Relaxed crystal structures

MnCrSe2 (Pnnm), relaxed in r2SCAN:
{"group": "Pnnm", "cell": {"a": 6.212, "b": 6.656, "c": 3.761}, "sites": [["Mn", "2a", 0, 0, 0], ["Cr", "2d", 0, 0.5, 0.5], ["Se", "4g", 0.2364, 0.3359, 0]]}

LiCrSe2 (Cmmm), relaxed in r2SCAN:
{"group": "Cmmm", "cell": {"a": 7.498, "b": 10.442, "c": 7.55}, "sites": [["Cr", "4e", 0.25, 0.25, 0], ["Cr", "4k", 0, 0, 0.2515], ["Li", "4f", 0.25, 0.25, 0.5], ["Li", "4l", 0, 0.5, 0.2803], ["Se", "4g", 0.2322, 0, 0], ["Se", "4h", 0.2286, 0, 0.5], ["Se", "8n", 0, 0.2439, 0.2278]]}

NiMnSe2 (C2), relaxed in r2SCAN:
{"group": "C2", "cell": {"a": 12.545, "b": 5.757, "c": 5.357, "beta": 113.9}, "sites": [["Ni", "4c", 0.1217, 0, 0.3357], ["Mn", "4c", 0.1299, 0.521, 0.8697], ["Se", "2a", 0, 0.2636, 0], ["Se", "2b", 0, 0.7857, 0.5], ["Se", "4c", 0.2414, 0.2394, 0.7128]]}

CoMnSe2 (I-42d), relaxed in PBEsol:
{"group": "I-42d", "cell": {"a": 5.433, "c": 11.011}, "sites": [["Mn", "4a", 0, 0, 0], ["Co", "4b", 0, 0, 0.5], ["Se", "8d", 0.2669, 0.25, 0.125]]}
